Relaxed surfaces of Zr10C9 (C2/c)

Miller indices refer to the conventional cell with roughly a = 16.3 Å, b = 6.7 Å, c = 11.1 Å, beta = 119.5°. A slab's termination, or an adsorbate's site, needn't be the most stable one. Unless it was free, the lattice is the bulk crystal's, which may come from another functional.

A (42-3) slab (72 C and 80 Zr atoms), relaxed in RPBE:
152
Lattice="10.5939 0 0 -0.0209 21.1923 0 0 0 22.3153" pbc="T T F"
Zr 3.732 0.521 7.572
C 8.987 0.578 7.596
C 5.833 1.608 7.645
C 2.631 2.666 7.618
C 6.864 4.828 7.581
C 3.661 5.837 7.597
C 0.553 6.918 7.598
C 7.94 7.934 7.638
C 1.571 10.095 7.578
C 8.965 11.149 7.601
C 5.814 12.195 7.566
C 10.033 14.353 7.61
C 6.875 15.415 7.633
C 3.683 16.461 7.593
Zr 8.985 16.464 7.556
C 0.482 17.498 7.633
C 7.936 18.555 7.645
C 4.725 19.666 7.636
C 1.578 20.732 7.642
Zr 0.59 1.487 7.717
Zr 7.834 2.588 7.691
Zr 4.745 3.685 7.746
Zr 1.688 4.831 7.692
Zr 8.962 5.951 7.692
Zr 5.838 6.767 7.67
Zr 2.525 7.942 7.699
Zr 10.075 9.074 7.698
Zr 6.979 10.203 7.66
Zr 3.64 11.279 7.676
Zr 0.485 12.234 7.68
C 2.645 13.248 7.661
Zr 7.931 13.329 7.722
Zr 4.756 14.382 7.681
Zr 1.556 15.43 7.715
Zr 5.812 17.509 7.729
Zr 2.641 18.57 7.723
Zr 10.017 19.599 7.725
Zr 6.853 20.661 7.742
C 8.996 5.851 9.935
C 5.81 6.915 9.927
C 2.631 7.978 9.935
Zr 7.913 7.993 9.882
C 6.868 10.102 9.93
C 3.685 11.174 9.929
Zr 2.639 13.281 9.912
Zr 9.002 0.571 9.999
C 0.546 1.599 9.954
Zr 5.876 1.652 10.019
Zr 2.595 2.75 9.987
C 7.914 2.656 9.954
C 4.741 3.692 9.973
Zr 10.034 3.734 10.041
C 1.582 4.769 9.968
Zr 6.888 4.801 9.997
Zr 3.702 5.882 9.988
Zr 0.491 6.925 9.991
Zr 4.761 9.033 10.021
C 10.044 9.043 9.954
Zr 1.591 10.104 9.968
Zr 8.985 11.143 9.991
Zr 5.791 12.213 9.963
C 0.503 12.251 9.958
C 7.937 13.325 9.956
Zr 10.091 14.253 9.988
C 4.763 14.357 9.959
C 1.541 15.41 9.964
Zr 6.797 15.364 9.985
Zr 3.684 16.437 10.011
Zr 0.573 17.545 9.987
C 5.811 17.526 9.981
C 2.61 18.582 9.972
Zr 7.893 18.63 10.007
Zr 4.762 19.546 10.011
C 10.045 19.617 9.979
Zr 1.491 20.647 10.016
C 6.844 20.67 10.006
Zr 0.541 1.611 12.324
Zr 7.924 2.654 12.328
Zr 4.737 3.735 12.318
C 10.043 3.767 12.347
Zr 1.591 4.802 12.274
C 6.885 4.844 12.342
Zr 9.031 5.786 12.328
Zr 5.749 6.884 12.296
Zr 2.624 7.965 12.316
C 4.76 9.058 12.309
Zr 10.114 9.081 12.299
C 1.559 10.111 12.337
Zr 6.843 10.182 12.305
Zr 3.712 11.099 12.308
C 8.994 11.146 12.343
Zr 0.438 12.183 12.328
C 5.794 12.202 12.334
Zr 7.92 13.291 12.304
Zr 4.808 14.364 12.33
Zr 1.514 15.475 12.327
Zr 2.62 18.585 12.325
Zr 10.014 19.624 12.347
Zr 6.844 20.695 12.294
Zr 3.713 0.543 12.434
C 8.994 0.557 12.381
C 5.815 1.621 12.389
C 2.629 2.684 12.381
C 3.711 5.879 12.361
C 0.485 6.937 12.361
C 10.064 14.318 12.351
C 6.842 15.371 12.356
C 3.668 16.403 12.359
Zr 8.966 16.447 12.403
C 0.507 17.477 12.357
Zr 5.814 17.515 12.353
C 7.92 18.554 12.387
C 4.737 19.626 12.386
C 1.561 20.685 12.361
Zr 9.1 0.593 14.616
Zr 5.788 1.769 14.645
Zr 2.664 2.585 14.624
Zr 9.937 3.705 14.623
Zr 6.881 4.851 14.569
Zr 3.792 5.948 14.625
Zr 0.442 7.049 14.598
Zr 4.752 9.067 14.573
Zr 1.588 10.129 14.59
Zr 8.964 11.158 14.592
Zr 5.793 12.219 14.586
Zr 10.049 14.298 14.601
Zr 6.849 15.346 14.635
Zr 3.674 16.399 14.593
Zr 0.526 17.495 14.635
Zr 7.965 18.449 14.64
Zr 1.53 20.654 14.618
C 3.686 0.602 14.677
C 0.479 1.617 14.717
C 7.964 2.699 14.718
C 4.762 3.708 14.734
C 8.994 5.869 14.698
C 5.792 6.928 14.67
C 2.638 7.958 14.719
Zr 7.894 8.015 14.744
C 10.027 8.996 14.673
C 6.879 10.062 14.68
C 3.669 11.173 14.67
C 0.529 12.23 14.682
C 7.922 13.267 14.722
C 4.73 14.313 14.682
C 1.572 15.375 14.705
C 8.96 16.48 14.655
C 5.791 17.533 14.749
C 2.64 18.579 14.714
Zr 4.625 19.525 14.655
C 10.034 19.633 14.738
Zr 2.62 13.264 14.759

A (42-3) slab with H added as an adsorbate (72 C, 1 H and 80 Zr atoms), relaxed in RPBE with the first 76 atoms held:
153
Lattice="10.5939 0 0 -0.0209 21.1923 0 0 0 22.3153" pbc="T T F"
Zr 3.732 0.521 6.322
C 8.987 0.578 6.346
C 6.864 4.828 6.331
C 3.661 5.837 6.347
C 0.553 6.918 6.348
C 1.571 10.095 6.328
C 5.814 12.195 6.316
C 3.683 16.461 6.343
Zr 8.985 16.464 6.306
C 5.833 1.608 6.395
Zr 7.834 2.588 6.441
C 2.631 2.666 6.368
Zr 1.688 4.831 6.442
Zr 8.962 5.951 6.442
Zr 5.838 6.767 6.42
Zr 2.525 7.942 6.449
C 7.94 7.934 6.388
Zr 10.075 9.074 6.448
Zr 6.979 10.203 6.41
C 8.965 11.149 6.351
Zr 3.64 11.279 6.426
Zr 0.485 12.234 6.43
C 2.645 13.248 6.411
Zr 4.756 14.382 6.431
C 10.033 14.353 6.36
C 6.875 15.415 6.383
C 0.482 17.498 6.383
C 7.936 18.555 6.395
C 4.725 19.666 6.386
C 1.578 20.732 6.392
Zr 0.59 1.487 6.467
Zr 4.745 3.685 6.496
Zr 7.931 13.329 6.472
Zr 1.556 15.43 6.465
Zr 5.812 17.509 6.479
Zr 2.641 18.57 6.473
Zr 10.017 19.599 6.475
Zr 6.853 20.661 6.492
Zr 7.913 7.993 8.632
Zr 9.002 0.571 8.749
C 0.546 1.599 8.704
Zr 2.595 2.75 8.737
C 7.914 2.656 8.704
C 4.741 3.692 8.723
C 1.582 4.769 8.718
Zr 6.888 4.801 8.747
Zr 3.702 5.882 8.738
C 8.996 5.851 8.685
Zr 0.491 6.925 8.741
C 5.81 6.915 8.677
C 2.631 7.978 8.685
C 10.044 9.043 8.704
Zr 1.591 10.104 8.718
C 6.868 10.102 8.68
Zr 8.985 11.143 8.741
C 3.685 11.174 8.679
Zr 5.791 12.213 8.713
C 0.503 12.251 8.708
Zr 2.639 13.281 8.662
C 7.937 13.325 8.706
Zr 10.091 14.253 8.738
C 4.763 14.357 8.709
C 1.541 15.41 8.714
Zr 6.797 15.364 8.735
Zr 0.573 17.545 8.737
C 5.811 17.526 8.731
C 2.61 18.582 8.722
C 10.045 19.617 8.729
Zr 5.876 1.652 8.769
Zr 10.034 3.734 8.791
Zr 4.761 9.033 8.771
Zr 3.684 16.437 8.761
Zr 7.893 18.63 8.757
Zr 4.762 19.546 8.761
Zr 1.491 20.647 8.766
C 6.844 20.67 8.756
Zr 1.594 4.798 11.014
Zr 5.75 6.886 11.046
Zr 10.114 9.082 11.047
Zr 6.844 20.696 11.045
C 8.996 0.558 11.131
Zr 0.539 1.609 11.071
C 5.816 1.622 11.14
C 2.627 2.688 11.131
Zr 7.923 2.654 11.076
Zr 4.741 3.733 11.065
C 10.044 3.768 11.094
C 6.886 4.844 11.094
Zr 9.029 5.788 11.075
C 3.707 5.877 11.11
C 0.484 6.936 11.111
Zr 2.624 7.967 11.063
C 4.76 9.057 11.06
C 1.56 10.11 11.087
Zr 6.843 10.181 11.055
Zr 3.711 11.098 11.058
C 8.994 11.145 11.093
Zr 0.439 12.182 11.077
C 5.793 12.201 11.085
Zr 7.921 13.29 11.055
C 10.064 14.318 11.102
Zr 4.808 14.364 11.081
C 6.842 15.371 11.106
Zr 1.514 15.475 11.078
C 3.668 16.404 11.109
C 0.507 17.477 11.108
Zr 5.814 17.515 11.104
Zr 2.619 18.586 11.075
C 7.92 18.555 11.137
C 4.737 19.627 11.137
Zr 10.014 19.625 11.098
C 1.562 20.685 11.111
Zr 3.714 0.543 11.184
Zr 8.966 16.447 11.154
H 1.615 4.776 13.341
Zr 6.884 4.852 13.324
Zr 0.435 7.058 13.341
Zr 4.751 9.063 13.326
Zr 1.587 10.129 13.34
Zr 8.964 11.155 13.341
Zr 5.793 12.217 13.337
Zr 3.675 16.398 13.344
C 3.692 0.594 13.434
Zr 9.1 0.595 13.368
Zr 5.785 1.77 13.396
Zr 2.666 2.578 13.362
Zr 9.929 3.701 13.36
Zr 3.8 5.947 13.361
C 5.801 6.93 13.428
C 10.029 8.999 13.423
C 6.878 10.061 13.432
C 3.669 11.17 13.423
C 0.53 12.229 13.433
C 4.73 14.313 13.431
Zr 10.048 14.296 13.352
Zr 6.849 15.345 13.385
C 8.96 16.482 13.405
Zr 0.527 17.493 13.386
Zr 7.964 18.448 13.391
Zr 4.624 19.527 13.405
Zr 1.532 20.654 13.37
C 0.482 1.627 13.472
C 7.958 2.697 13.477
C 4.746 3.711 13.489
C 9.003 5.86 13.456
C 2.635 7.946 13.474
Zr 7.89 8.017 13.497
Zr 2.619 13.263 13.509
C 7.922 13.268 13.473
C 1.572 15.376 13.455
C 5.793 17.532 13.5
C 2.639 18.579 13.464
C 10.035 19.639 13.488

A (42-3) slab with H added as an adsorbate (72 C, 1 H and 80 Zr atoms), relaxed in RPBE with the first 76 atoms held:
153
Lattice="10.5939 0 0 -0.0209 21.1923 0 0 0 22.3153" pbc="T T F"
Zr 3.732 0.521 6.322
C 8.987 0.578 6.346
C 6.864 4.828 6.331
C 3.661 5.837 6.347
C 0.553 6.918 6.348
C 1.571 10.095 6.328
C 5.814 12.195 6.316
C 3.683 16.461 6.343
Zr 8.985 16.464 6.306
C 5.833 1.608 6.395
Zr 7.834 2.588 6.441
C 2.631 2.666 6.368
Zr 1.688 4.831 6.442
Zr 8.962 5.951 6.442
Zr 5.838 6.767 6.42
Zr 2.525 7.942 6.449
C 7.94 7.934 6.388
Zr 10.075 9.074 6.448
Zr 6.979 10.203 6.41
C 8.965 11.149 6.351
Zr 3.64 11.279 6.426
Zr 0.485 12.234 6.43
C 2.645 13.248 6.411
Zr 4.756 14.382 6.431
C 10.033 14.353 6.36
C 6.875 15.415 6.383
C 0.482 17.498 6.383
C 7.936 18.555 6.395
C 4.725 19.666 6.386
C 1.578 20.732 6.392
Zr 0.59 1.487 6.467
Zr 4.745 3.685 6.496
Zr 7.931 13.329 6.472
Zr 1.556 15.43 6.465
Zr 5.812 17.509 6.479
Zr 2.641 18.57 6.473
Zr 10.017 19.599 6.475
Zr 6.853 20.661 6.492
Zr 7.913 7.993 8.632
Zr 9.002 0.571 8.749
C 0.546 1.599 8.704
Zr 2.595 2.75 8.737
C 7.914 2.656 8.704
C 4.741 3.692 8.723
C 1.582 4.769 8.718
Zr 6.888 4.801 8.747
Zr 3.702 5.882 8.738
C 8.996 5.851 8.685
Zr 0.491 6.925 8.741
C 5.81 6.915 8.677
C 2.631 7.978 8.685
C 10.044 9.043 8.704
Zr 1.591 10.104 8.718
C 6.868 10.102 8.68
Zr 8.985 11.143 8.741
C 3.685 11.174 8.679
Zr 5.791 12.213 8.713
C 0.503 12.251 8.708
Zr 2.639 13.281 8.662
C 7.937 13.325 8.706
Zr 10.091 14.253 8.738
C 4.763 14.357 8.709
C 1.541 15.41 8.714
Zr 6.797 15.364 8.735
Zr 0.573 17.545 8.737
C 5.811 17.526 8.731
C 2.61 18.582 8.722
C 10.045 19.617 8.729
Zr 5.876 1.652 8.769
Zr 10.034 3.734 8.791
Zr 4.761 9.033 8.771
Zr 3.684 16.437 8.761
Zr 7.893 18.63 8.757
Zr 4.762 19.546 8.761
Zr 1.491 20.647 8.766
C 6.844 20.67 8.756
Zr 1.592 4.801 11.025
Zr 5.75 6.884 11.046
Zr 10.114 9.081 11.049
Zr 6.845 20.691 11.036
C 8.993 0.555 11.128
Zr 0.542 1.611 11.073
C 5.815 1.621 11.138
C 2.627 2.683 11.131
Zr 7.923 2.655 11.075
Zr 4.737 3.735 11.067
C 10.043 3.766 11.098
C 6.885 4.843 11.093
Zr 9.03 5.785 11.079
C 3.71 5.878 11.111
C 0.484 6.937 11.112
Zr 2.623 7.965 11.067
C 4.761 9.058 11.059
C 1.559 10.111 11.087
Zr 6.843 10.183 11.055
Zr 3.711 11.098 11.058
C 8.994 11.147 11.093
Zr 0.438 12.183 11.079
C 5.793 12.203 11.085
Zr 7.921 13.292 11.056
C 10.063 14.319 11.102
Zr 4.808 14.365 11.082
C 6.841 15.371 11.107
Zr 1.514 15.475 11.077
C 3.669 16.405 11.11
C 0.508 17.478 11.109
Zr 5.812 17.515 11.1
Zr 2.618 18.584 11.073
C 7.918 18.556 11.137
C 4.74 19.627 11.138
Zr 10.018 19.624 11.093
C 1.561 20.683 11.112
Zr 3.711 0.544 11.179
Zr 8.967 16.447 11.152
Zr 6.879 4.851 13.32
Zr 0.441 7.048 13.349
Zr 4.751 9.067 13.323
Zr 1.588 10.129 13.34
Zr 8.964 11.159 13.342
Zr 5.792 12.219 13.337
Zr 3.673 16.401 13.346
C 3.699 0.598 13.434
Zr 9.105 0.595 13.353
Zr 5.783 1.776 13.384
Zr 2.664 2.583 13.374
Zr 9.936 3.703 13.375
Zr 3.793 5.948 13.375
C 8.995 5.863 13.448
C 5.793 6.928 13.42
C 10.026 8.994 13.422
C 6.878 10.062 13.43
C 3.669 11.174 13.419
C 0.53 12.228 13.434
C 4.731 14.316 13.433
Zr 10.048 14.3 13.352
Zr 6.851 15.346 13.387
C 8.959 16.472 13.409
Zr 0.527 17.492 13.385
Zr 7.969 18.44 13.379
Zr 4.614 19.526 13.392
Zr 1.527 20.652 13.369
H 6.86 20.707 13.376
C 0.485 1.618 13.473
C 7.963 2.689 13.472
C 4.758 3.713 13.488
C 2.637 7.958 13.468
Zr 7.893 8.017 13.495
Zr 2.617 13.264 13.509
C 7.921 13.266 13.472
C 1.572 15.376 13.455
C 5.795 17.543 13.505
C 2.633 18.576 13.473
C 10.022 19.639 13.494

A (42-3) slab with H added as an adsorbate (72 C, 1 H and 80 Zr atoms), relaxed in RPBE with the first 76 atoms held:
153
Lattice="10.5939 0 0 -0.0209 21.1923 0 0 0 22.3153" pbc="T T F"
Zr 3.732 0.521 6.322
C 8.987 0.578 6.346
C 6.864 4.828 6.331
C 3.661 5.837 6.347
C 0.553 6.918 6.348
C 1.571 10.095 6.328
C 5.814 12.195 6.316
C 3.683 16.461 6.343
Zr 8.985 16.464 6.306
C 5.833 1.608 6.395
Zr 7.834 2.588 6.441
C 2.631 2.666 6.368
Zr 1.688 4.831 6.442
Zr 8.962 5.951 6.442
Zr 5.838 6.767 6.42
Zr 2.525 7.942 6.449
C 7.94 7.934 6.388
Zr 10.075 9.074 6.448
Zr 6.979 10.203 6.41
C 8.965 11.149 6.351
Zr 3.64 11.279 6.426
Zr 0.485 12.234 6.43
C 2.645 13.248 6.411
Zr 4.756 14.382 6.431
C 10.033 14.353 6.36
C 6.875 15.415 6.383
C 0.482 17.498 6.383
C 7.936 18.555 6.395
C 4.725 19.666 6.386
C 1.578 20.732 6.392
Zr 0.59 1.487 6.467
Zr 4.745 3.685 6.496
Zr 7.931 13.329 6.472
Zr 1.556 15.43 6.465
Zr 5.812 17.509 6.479
Zr 2.641 18.57 6.473
Zr 10.017 19.599 6.475
Zr 6.853 20.661 6.492
Zr 7.913 7.993 8.632
Zr 9.002 0.571 8.749
C 0.546 1.599 8.704
Zr 2.595 2.75 8.737
C 7.914 2.656 8.704
C 4.741 3.692 8.723
C 1.582 4.769 8.718
Zr 6.888 4.801 8.747
Zr 3.702 5.882 8.738
C 8.996 5.851 8.685
Zr 0.491 6.925 8.741
C 5.81 6.915 8.677
C 2.631 7.978 8.685
C 10.044 9.043 8.704
Zr 1.591 10.104 8.718
C 6.868 10.102 8.68
Zr 8.985 11.143 8.741
C 3.685 11.174 8.679
Zr 5.791 12.213 8.713
C 0.503 12.251 8.708
Zr 2.639 13.281 8.662
C 7.937 13.325 8.706
Zr 10.091 14.253 8.738
C 4.763 14.357 8.709
C 1.541 15.41 8.714
Zr 6.797 15.364 8.735
Zr 0.573 17.545 8.737
C 5.811 17.526 8.731
C 2.61 18.582 8.722
C 10.045 19.617 8.729
Zr 5.876 1.652 8.769
Zr 10.034 3.734 8.791
Zr 4.761 9.033 8.771
Zr 3.684 16.437 8.761
Zr 7.893 18.63 8.757
Zr 4.762 19.546 8.761
Zr 1.491 20.647 8.766
C 6.844 20.67 8.756
Zr 1.593 4.801 11.024
Zr 5.749 6.884 11.045
Zr 10.114 9.079 11.048
Zr 7.926 13.283 11.05
Zr 6.844 20.698 11.046
C 8.994 0.559 11.127
Zr 0.539 1.614 11.072
C 5.814 1.625 11.136
C 2.628 2.688 11.129
Zr 7.923 2.656 11.076
Zr 4.737 3.736 11.067
C 10.042 3.769 11.095
C 6.884 4.845 11.092
Zr 9.03 5.787 11.077
C 3.71 5.88 11.11
C 0.484 6.937 11.111
Zr 2.623 7.965 11.066
C 4.762 9.056 11.059
C 1.56 10.109 11.086
Zr 6.844 10.18 11.054
Zr 3.712 11.096 11.056
C 8.995 11.146 11.093
Zr 0.441 12.179 11.075
C 5.793 12.201 11.084
C 10.069 14.316 11.1
Zr 4.809 14.36 11.08
C 6.842 15.37 11.116
Zr 1.51 15.471 11.068
C 3.671 16.404 11.119
C 0.51 17.477 11.104
Zr 5.814 17.516 11.115
Zr 2.614 18.589 11.073
Zr 10.021 19.63 11.087
C 1.557 20.688 11.108
Zr 3.706 0.553 11.17
Zr 8.971 16.446 11.15
C 7.917 18.554 11.151
C 4.74 19.622 11.155
Zr 6.88 4.853 13.319
Zr 0.441 7.047 13.348
Zr 4.753 9.065 13.322
Zr 1.588 10.124 13.338
Zr 8.966 11.153 13.341
Zr 5.792 12.21 13.334
Zr 10.059 14.292 13.347
Zr 3.64 16.377 13.334
C 3.684 0.602 13.43
Zr 9.097 0.601 13.362
Zr 5.785 1.772 13.392
Zr 2.662 2.593 13.369
Zr 9.935 3.709 13.373
Zr 3.792 5.949 13.375
C 8.993 5.869 13.447
C 5.793 6.928 13.42
C 10.027 8.995 13.421
C 6.878 10.061 13.43
C 3.671 11.171 13.419
C 0.532 12.228 13.434
C 4.732 14.31 13.435
Zr 6.875 15.302 13.372
C 1.578 15.376 13.45
C 8.973 16.477 13.401
Zr 0.534 17.495 13.379
Zr 8.027 18.469 13.382
Zr 4.582 19.587 13.392
Zr 1.519 20.668 13.363
C 0.478 1.621 13.466
C 7.964 2.699 13.466
C 4.758 3.709 13.484
C 2.639 7.957 13.468
Zr 7.894 8.014 13.494
Zr 2.621 13.251 13.507
C 7.925 13.269 13.465
C 2.628 18.591 13.461
C 10.032 19.63 13.492
C 5.804 17.564 13.571
H 5.714 17.232 14.651

A (201) slab (36 C and 40 Zr atoms), relaxed in RPBE:
76
Lattice="6.7136 0 0 3.3568 16.7357 0 0 0 22.2778" pbc="T T F"
Zr 4.182 10.929 7.522
C 2.514 2.53 7.584
C 5.878 2.559 7.601
C 5.891 5.87 7.554
C 2.539 9.204 7.566
C 5.869 9.181 7.611
C 2.537 12.529 7.59
C 5.854 12.545 7.605
C 5.879 15.905 7.572
Zr 0.86 0.819 7.69
Zr 4.176 0.818 7.687
Zr 4.275 4.099 7.692
Zr 7.483 4.1 7.698
Zr 4.262 7.64 7.696
Zr 7.473 7.618 7.653
Zr 7.564 10.912 7.716
Zr 4.208 14.217 7.697
Zr 7.54 14.239 7.655
C 9.22 15.901 7.658
C 4.199 0.826 9.947
C 4.192 4.201 9.934
C 4.194 7.578 9.921
C 7.554 7.571 9.925
C 7.558 10.894 9.936
C 4.192 14.198 9.948
Zr 9.232 15.92 9.88
C 0.835 0.828 9.958
Zr 2.525 2.524 9.964
Zr 5.871 2.487 10.002
C 7.554 4.198 9.96
Zr 2.528 5.85 10.029
Zr 5.867 5.852 9.953
Zr 2.463 9.152 9.955
Zr 5.926 9.174 9.988
Zr 5.927 12.609 9.953
Zr 9.18 12.629 9.971
C 7.556 14.2 9.951
Zr 5.873 15.922 9.986
Zr 7.543 4.208 12.249
Zr 0.893 0.906 12.323
Zr 4.145 0.884 12.289
Zr 4.203 4.206 12.325
C 2.516 5.86 12.318
C 5.878 5.858 12.344
Zr 7.545 7.534 12.313
Zr 4.199 7.571 12.275
C 2.522 9.23 12.32
C 5.871 9.233 12.33
Zr 7.554 10.872 12.291
C 5.871 12.594 12.327
C 9.235 12.596 12.33
Zr 4.247 14.165 12.306
Zr 7.5 14.185 12.325
C 5.869 15.9 12.342
C 2.517 2.487 12.353
C 5.877 2.481 12.357
Zr 4.196 10.874 12.398
Zr 2.598 2.44 14.625
Zr 5.808 2.418 14.581
Zr 2.587 5.958 14.579
Zr 5.795 5.959 14.585
Zr 2.496 9.24 14.588
Zr 5.894 9.24 14.591
C 4.207 10.893 14.62
Zr 5.887 12.555 14.623
Zr 9.219 12.577 14.581
Zr 5.864 15.882 14.562
C 0.818 0.854 14.712
C 4.201 0.877 14.666
C 4.179 4.189 14.724
C 4.192 7.499 14.677
C 7.556 7.528 14.694
C 7.549 10.889 14.705
C 7.573 14.249 14.673
C 4.176 14.265 14.688
Zr 9.245 15.866 14.756

A (201) slab with H added as an adsorbate (36 C, 1 H and 40 Zr atoms), relaxed in RPBE with the first 38 atoms held:
77
Lattice="6.7136 0 0 3.3568 16.7357 0 0 0 22.2778" pbc="T T F"
C 2.514 2.53 6.334
C 5.891 5.87 6.304
C 2.539 9.204 6.316
Zr 4.182 10.929 6.272
C 2.537 12.529 6.34
C 5.879 15.905 6.322
Zr 0.86 0.819 6.44
Zr 4.176 0.818 6.437
C 5.878 2.559 6.351
Zr 4.275 4.099 6.442
Zr 7.483 4.1 6.448
Zr 4.262 7.64 6.446
Zr 7.473 7.618 6.403
C 5.869 9.181 6.361
C 5.854 12.545 6.355
Zr 4.208 14.217 6.447
Zr 7.54 14.239 6.405
C 9.22 15.901 6.408
Zr 7.564 10.912 6.466
Zr 9.232 15.92 8.63
C 0.835 0.828 8.708
C 4.199 0.826 8.697
Zr 2.525 2.524 8.714
C 4.192 4.201 8.684
C 7.554 4.198 8.71
Zr 5.867 5.852 8.703
C 4.194 7.578 8.671
C 7.554 7.571 8.675
Zr 2.463 9.152 8.705
Zr 5.926 9.174 8.738
C 7.558 10.894 8.686
Zr 5.927 12.609 8.703
Zr 9.18 12.629 8.721
C 4.192 14.198 8.698
C 7.556 14.2 8.701
Zr 5.873 15.922 8.736
Zr 5.871 2.487 8.752
Zr 2.528 5.85 8.779
Zr 4.146 0.883 11.037
Zr 7.545 4.206 10.988
Zr 4.2 7.573 11.021
Zr 7.556 10.87 11.043
Zr 0.891 0.904 11.068
C 2.517 2.489 11.099
C 5.879 2.482 11.106
Zr 4.203 4.205 11.066
C 2.516 5.859 11.067
C 5.881 5.857 11.092
Zr 7.546 7.537 11.058
C 2.522 9.229 11.072
C 5.872 9.232 11.083
Zr 4.197 10.874 11.148
C 5.87 12.595 11.078
C 9.234 12.598 11.081
Zr 4.248 14.166 11.058
Zr 7.501 14.186 11.076
C 5.869 15.901 11.094
Zr 5.799 2.409 13.324
H 0.839 4.185 13.315
Zr 2.597 5.969 13.32
Zr 5.788 5.969 13.325
Zr 2.499 9.239 13.341
Zr 5.893 9.239 13.343
Zr 9.219 12.578 13.332
Zr 5.865 15.884 13.316
C 4.204 0.866 13.429
Zr 2.606 2.429 13.364
C 4.191 7.509 13.438
C 4.207 10.895 13.37
Zr 5.887 12.554 13.375
C 4.176 14.267 13.442
C 7.575 14.252 13.421
C 0.825 0.872 13.471
C 4.181 4.191 13.49
C 7.556 7.514 13.455
C 7.548 10.892 13.46
Zr 9.241 15.867 13.511

A (201) slab with H added as an adsorbate (36 C, 1 H and 40 Zr atoms), relaxed in RPBE with the first 38 atoms held:
77
Lattice="6.7136 0 0 3.3568 16.7357 0 0 0 22.2778" pbc="T T F"
C 2.514 2.53 6.334
C 5.891 5.87 6.304
C 2.539 9.204 6.316
Zr 4.182 10.929 6.272
C 2.537 12.529 6.34
C 5.879 15.905 6.322
Zr 0.86 0.819 6.44
Zr 4.176 0.818 6.437
C 5.878 2.559 6.351
Zr 4.275 4.099 6.442
Zr 7.483 4.1 6.448
Zr 4.262 7.64 6.446
Zr 7.473 7.618 6.403
C 5.869 9.181 6.361
C 5.854 12.545 6.355
Zr 4.208 14.217 6.447
Zr 7.54 14.239 6.405
C 9.22 15.901 6.408
Zr 7.564 10.912 6.466
Zr 9.232 15.92 8.63
C 0.835 0.828 8.708
C 4.199 0.826 8.697
Zr 2.525 2.524 8.714
C 4.192 4.201 8.684
C 7.554 4.198 8.71
Zr 5.867 5.852 8.703
C 4.194 7.578 8.671
C 7.554 7.571 8.675
Zr 2.463 9.152 8.705
Zr 5.926 9.174 8.738
C 7.558 10.894 8.686
Zr 5.927 12.609 8.703
Zr 9.18 12.629 8.721
C 4.192 14.198 8.698
C 7.556 14.2 8.701
Zr 5.873 15.922 8.736
Zr 5.871 2.487 8.752
Zr 2.528 5.85 8.779
Zr 4.141 0.879 11.037
Zr 7.546 4.206 11.004
Zr 7.548 7.547 11.048
Zr 4.197 7.577 11.021
Zr 7.553 10.875 11.038
Zr 0.891 0.893 11.057
C 2.521 2.489 11.113
C 5.873 2.474 11.111
Zr 4.21 4.207 11.076
C 2.521 5.861 11.078
C 5.877 5.864 11.098
C 2.518 9.234 11.067
C 5.871 9.238 11.078
Zr 4.194 10.878 11.14
C 5.868 12.594 11.073
C 9.232 12.598 11.077
Zr 4.246 14.164 11.053
Zr 7.499 14.184 11.072
C 5.865 15.895 11.089
Zr 5.826 2.361 13.32
Zr 2.563 6 13.32
Zr 5.819 6.016 13.323
Zr 2.495 9.256 13.335
Zr 5.891 9.259 13.334
Zr 9.216 12.575 13.328
Zr 5.859 15.866 13.31
C 4.19 0.857 13.422
Zr 2.565 2.39 13.37
C 4.184 7.521 13.426
C 4.202 10.898 13.366
Zr 5.882 12.555 13.371
C 7.569 14.246 13.418
C 4.172 14.258 13.44
C 0.812 0.846 13.463
C 7.544 7.537 13.451
C 7.544 10.896 13.453
Zr 9.239 15.842 13.506
C 4.148 4.193 13.57
H 4.752 4.185 14.543
